Relaxed structures: P4/mmm TiAl(101) on Cmcm BaPdS2(110)

8 cells of TiAl(101) on 3 of BaPdS2(110), with [1-1-1] along [001]; the film is strained by −1.1% and −3.1% in the plane and +0.9% along its normal. The learned potential PET-MAD placed the film on the substrate, for up to three pairs of terminations. DFT then relaxed up to 6 Å on each side of the interface, with the rest of the substrate held and the rest of the film rigid, and the same atoms of each slab alone.

The interface (40 Al, 24 Ba, 24 Pd, 48 S and 40 Ti atoms), relaxed in r2SCAN+rVV10:
176
Lattice="5.6048 0 0 0 18.9562 0 0 0 46.08" pbc="T T F"
S 4.204 4.353 6.873
S 4.204 10.671 6.873
S 4.204 16.99 6.873
Ba 4.206 1.13 7.083
Ba 4.206 7.449 7.083
Ba 4.206 13.768 7.083
S 1.404 6.271 7.904
S 1.404 12.589 7.904
S 1.404 18.908 7.904
Pd 0.011 4.503 8.749
Pd 0.011 10.822 8.749
Pd 0.011 17.14 8.749
Pd 2.798 4.508 8.753
Pd 2.798 10.827 8.753
Pd 2.798 17.145 8.753
S 4.206 2.796 9.621
S 4.206 9.114 9.621
S 4.206 15.433 9.621
S 1.402 4.587 10.701
S 1.402 10.906 10.701
S 1.402 17.225 10.701
Ba 1.404 1.384 10.805
Ba 1.404 7.703 10.805
Ba 1.404 14.021 10.805
Ba 4.204 4.122 12.509
Ba 4.204 10.44 12.509
Ba 4.204 16.759 12.509
S 4.204 0.945 12.6
S 4.204 7.264 12.6
S 4.204 13.582 12.6
S 1.401 2.681 13.702
S 1.401 8.999 13.702
S 1.401 15.318 13.702
Pd 0 0.95 14.509
Pd 2.802 0.95 14.509
Pd 0 7.269 14.509
Pd 2.802 7.269 14.509
Pd 0 13.588 14.509
Pd 2.802 13.588 14.509
S 4.204 5.538 15.316
S 4.204 11.857 15.316
S 4.204 18.176 15.316
S 1.401 0.955 16.418
S 1.401 7.274 16.418
S 1.401 13.592 16.418
Ba 1.401 4.097 16.508
Ba 1.401 10.416 16.508
Ba 1.401 16.735 16.508
Ba 4.204 0.487 18.23
Ba 4.204 6.806 18.23
Ba 4.204 13.125 18.23
S 4.204 3.629 18.32
S 4.204 9.948 18.32
S 4.204 16.267 18.32
S 1.401 5.365 19.423
S 1.401 11.684 19.423
S 1.401 18.003 19.423
Pd 0 3.634 20.229
Pd 2.802 3.634 20.229
Pd 0 9.953 20.229
Pd 2.802 9.953 20.229
Pd 0 16.272 20.229
Pd 2.802 16.272 20.229
S 4.204 1.904 21.036
S 4.204 8.223 21.036
S 4.204 14.541 21.036
S 1.401 3.639 22.138
S 1.401 9.958 22.138
S 1.401 16.277 22.138
Ba 1.401 0.463 22.229
Ba 1.401 6.781 22.229
Ba 1.401 13.1 22.229
Ba 4.153 3.21 23.841
Ba 4.1 9.386 24.008
Ba 4.048 15.7 24.009
S 4.131 6.23 24.277
S 3.911 12.502 24.399
S 3.877 18.879 24.362
S 1.234 2.58 25.288
S 1.307 15.359 25.303
S 1.309 9.025 25.57
Ba 1.014 12.189 25.972
Ba 1.386 5.924 26.118
Pd 3.095 1.313 26.238
Ba 0.715 18.318 26.226
Pd 2.583 9.487 27.638
Pd 0.921 2.499 27.729
Pd 0.126 8.6 27.691
Pd 1.923 15.467 27.688
Pd 3.351 13.154 27.76
S 4.501 1.167 28.04
S 4.034 6.992 27.989
S 4.338 10.981 27.975
S 3.916 16.876 27.965
S 2.754 3.88 28.096
S 0.028 14.235 28.079
Ti 5.561 16.09 29.741
Ti 2.817 1.867 29.758
Ti 5.501 6.651 29.823
Al 1.358 8.982 29.832
Ti 2.829 11.295 29.836
Ti 4.174 18.473 29.765
Ti 1.378 4.249 29.942
Al 4.241 4.265 29.909
Al 2.655 6.602 29.886
Ti 4.137 8.954 29.857
Al 0.049 11.342 29.909
Ti 1.416 13.682 29.895
Al 2.74 16.099 29.927
Al 1.35 18.452 29.937
Al 0.034 1.907 29.985
Al 4.16 13.714 30.009
Ti 4.087 5.84 32.144
Ti 4.128 15.324 32.149
Al 5.571 17.69 32.147
Ti 1.361 1.105 32.197
Al 4.151 1.09 32.154
Al 2.739 3.466 32.178
Ti 5.499 3.462 32.209
Al 1.302 5.853 32.207
Ti 2.727 8.217 32.161
Al 5.543 8.21 32.167
Ti 1.351 10.565 32.172
Al 4.162 10.565 32.177
Al 2.741 12.934 32.198
Ti 5.537 12.926 32.193
Al 1.327 15.321 32.163
Ti 2.76 17.686 32.191
Al 2.761 0.349 34.507
Ti 5.563 0.349 34.507
Al 1.36 2.719 34.507
Ti 4.162 2.719 34.507
Ti 2.761 5.088 34.507
Al 5.563 5.088 34.507
Ti 1.36 7.458 34.507
Al 4.162 7.458 34.507
Al 2.761 9.827 34.507
Ti 5.563 9.827 34.507
Al 1.36 12.197 34.507
Ti 4.162 12.197 34.507
Ti 2.761 14.566 34.507
Al 5.563 14.566 34.507
Ti 1.36 16.936 34.507
Al 4.162 16.936 34.507
Ti 2.776 1.958 36.81
Al 5.577 1.961 36.837
Ti 1.375 4.328 36.81
Al 4.176 4.33 36.837
Al 2.775 6.7 36.837
Ti 5.579 6.697 36.81
Al 1.374 9.069 36.837
Ti 4.178 9.067 36.81
Ti 2.776 11.436 36.81
Al 5.577 11.439 36.837
Ti 1.375 13.806 36.81
Al 4.176 13.809 36.837
Al 2.775 16.178 36.837
Ti 5.579 16.175 36.81
Al 1.374 18.547 36.837
Ti 4.178 18.545 36.81
Ti 1.376 1.211 39.112
Ti 5.58 3.58 39.112
Ti 4.179 5.95 39.112
Ti 2.778 8.32 39.112
Ti 1.376 10.689 39.112
Ti 5.58 13.059 39.112
Ti 4.179 15.428 39.112
Ti 2.778 17.798 39.112
Al 4.197 1.213 39.246
Al 2.795 3.583 39.246
Al 1.394 5.952 39.246
Al 5.598 8.322 39.246
Al 4.197 10.691 39.246
Al 2.795 13.061 39.246
Al 1.394 15.43 39.246
Al 5.598 17.8 39.246

The strained slab of P4/mmm TiAl(101) alone (40 Al and 40 Ti atoms), relaxed in r2SCAN+rVV10:
80
Lattice="5.6048 0 0 0 18.9562 0 0 0 23.04" pbc="T T F"
Al 5.403 1.856 6.8
Al 4.002 4.226 6.8
Al 2.6 6.596 6.8
Al 1.198 8.965 6.801
Al 5.403 11.335 6.8
Al 4.001 13.704 6.801
Al 2.599 16.074 6.801
Al 1.199 18.443 6.8
Ti 2.617 1.855 6.934
Ti 1.215 4.225 6.934
Ti 5.418 6.594 6.934
Ti 4.017 8.964 6.934
Ti 2.616 11.333 6.933
Ti 1.215 13.703 6.934
Ti 5.418 16.073 6.934
Ti 4.017 18.442 6.933
Ti 1.23 1.113 9.202
Al 4.04 1.114 9.19
Al 2.639 3.484 9.19
Ti 5.434 3.482 9.202
Al 1.238 5.853 9.19
Ti 4.032 5.852 9.202
Ti 2.631 8.221 9.202
Al 5.441 8.223 9.19
Ti 1.23 10.591 9.202
Al 4.04 10.592 9.19
Al 2.639 12.962 9.19
Ti 5.433 12.96 9.202
Al 1.237 15.331 9.19
Ti 4.032 15.33 9.202
Ti 2.631 17.7 9.202
Al 5.441 17.701 9.19
Al 2.654 0.363 11.52
Ti 5.456 0.363 11.52
Al 1.253 2.732 11.52
Ti 4.055 2.732 11.52
Ti 2.654 5.102 11.52
Al 5.456 5.102 11.52
Ti 1.253 7.471 11.52
Al 4.055 7.471 11.52
Al 2.654 9.841 11.52
Ti 5.456 9.841 11.52
Al 1.253 12.211 11.52
Ti 4.055 12.211 11.52
Ti 2.654 14.58 11.52
Al 5.456 14.58 11.52
Ti 1.253 16.95 11.52
Al 4.055 16.95 11.52
Ti 2.669 1.972 13.823
Al 5.47 1.974 13.85
Ti 1.268 4.341 13.823
Al 4.069 4.344 13.85
Al 2.668 6.713 13.85
Ti 5.472 6.711 13.823
Al 1.267 9.083 13.85
Ti 4.071 9.081 13.823
Ti 2.669 11.45 13.823
Al 5.47 11.452 13.85
Ti 1.268 13.819 13.823
Al 4.069 13.822 13.85
Al 2.668 16.192 13.85
Ti 5.472 16.189 13.823
Al 1.267 18.561 13.85
Ti 4.071 18.559 13.823
Ti 1.269 1.225 16.125
Ti 5.473 3.594 16.125
Ti 4.072 5.964 16.125
Ti 2.671 8.333 16.125
Ti 1.269 10.703 16.125
Ti 5.473 13.072 16.125
Ti 4.072 15.442 16.125
Ti 2.671 17.811 16.125
Al 4.09 1.227 16.259
Al 2.688 3.596 16.259
Al 1.287 5.966 16.259
Al 5.491 8.335 16.259
Al 4.09 10.705 16.259
Al 2.688 13.074 16.259
Al 1.287 15.444 16.259
Al 5.491 17.813 16.259
